Relaxed crystal structures

Zr9Ni11 (I4), no spin, relaxed in r2SCAN:
{"group": "I4", "cell": {"a": 9.867, "c": 6.47}, "sites": [["Zr", "2a", 0, 0, 0.02], ["Zr", "8c", 0.3097, 0.0881, 0.1132], ["Zr", "8c", 0.2709, 0.4235, 0.1209], ["Ni", "2a", 0, 0, 0.4336], ["Ni", "4b", 0, 0.5, 0.3676], ["Ni", "8c", 0.1192, 0.2257, 0.3183], ["Ni", "8c", 0.1262, 0.2405, 0.9122]]}

Zr3Ni4Sb4 (I-42m), relaxed in PBE:
{"group": "I-42m", "cell": {"a": 6.108, "c": 12.073}, "sites": [["Zr", "2b", 0, 0, 0.5], ["Zr", "4d", 0, 0.5, 0.25], ["Ni", "8i", 0.2602, 0.2602, 0.1287], ["Sb", "4c", 0, 0.5, 0], ["Sb", "4e", 0, 0, 0.2371]]}

Zr3Ni4As4 (I-42m), relaxed in r2SCAN:
{"group": "I-42m", "cell": {"a": 5.784, "c": 11.452}, "sites": [["Zr", "2b", 0, 0, 0.5], ["Zr", "4d", 0, 0.5, 0.25], ["Ni", "8i", 0.2493, 0.2493, 0.1249], ["As", "4c", 0, 0.5, 0], ["As", "4e", 0, 0, 0.2433]]}

Ni2ZrTe2 (I-42d), relaxed in r2SCAN:
{"group": "I-42d", "cell": {"a": 6.027, "c": 11.753}, "sites": [["Zr", "4a", 0, 0, 0], ["Ni", "8d", 0.2332, 0.25, 0.125], ["Te", "8c", 0, 0, 0.2609]]}

Zr2Ni3As2Te (I-4m2), relaxed in r2SCAN:
{"group": "I-4m2", "cell": {"a": 4.115, "c": 17.64}, "sites": [["Te", "2a", 0, 0, 0], ["Zr", "4e", 0, 0, 0.1686], ["As", "4e", 0, 0, 0.3383], ["Ni", "4f", 0, 0.5, 0.0895], ["Ni", "2d", 0, 0.5, 0.75]]}

Ni2ZrTe2 (P-4m2), no spin, relaxed in r2SCAN:
{"group": "P-4m2", "cell": {"a": 4.281, "c": 5.886}, "sites": [["Te", "1a", 0, 0, 0], ["Zr", "1d", 0, 0, 0.5], ["Te", "1c", 0.5, 0.5, 0.5], ["Ni", "2g", 0, 0.5, 0.2615]]}

Zr3Ni4Sb2As2 (I-42m), relaxed in r2SCAN:
{"group": "I-42m", "cell": {"a": 5.887, "c": 11.968}, "sites": [["Zr", "2b", 0, 0, 0.5], ["Zr", "4d", 0, 0.5, 0.25], ["Ni", "8i", 0.2561, 0.2561, 0.1323], ["Sb", "4c", 0, 0.5, 0], ["As", "4e", 0, 0, 0.245]]}

Zr3Ni4Ge2Te2 (I-42m), relaxed in r2SCAN:
{"group": "I-42m", "cell": {"a": 5.876, "c": 12.078}, "sites": [["Zr", "2b", 0, 0, 0.5], ["Zr", "4d", 0, 0.5, 0.25], ["Ni", "8i", 0.2547, 0.2547, 0.1299], ["Te", "4c", 0, 0.5, 0], ["Ge", "4e", 0, 0, 0.2466]]}

Zr3Ni3SnGe2 (I-4m2), no spin, relaxed in r2SCAN:
{"group": "I-4m2", "cell": {"a": 4.208, "c": 17.804}, "sites": [["Sn", "2a", 0, 0, 0], ["Zr", "2b", 0, 0, 0.5], ["Zr", "4e", 0, 0, 0.1712], ["Ge", "4e", 0, 0, 0.3341], ["Ni", "4f", 0, 0.5, 0.0878], ["Ni", "2d", 0, 0.5, 0.75]]}

Ni2ZrTe2 (I-42d), relaxed in PBE:
{"group": "I-42d", "cell": {"a": 6.065, "c": 11.831}, "sites": [["Zr", "4a", 0, 0, 0], ["Ni", "8d", 0.2339, 0.25, 0.125], ["Te", "8c", 0, 0, 0.2606]]}
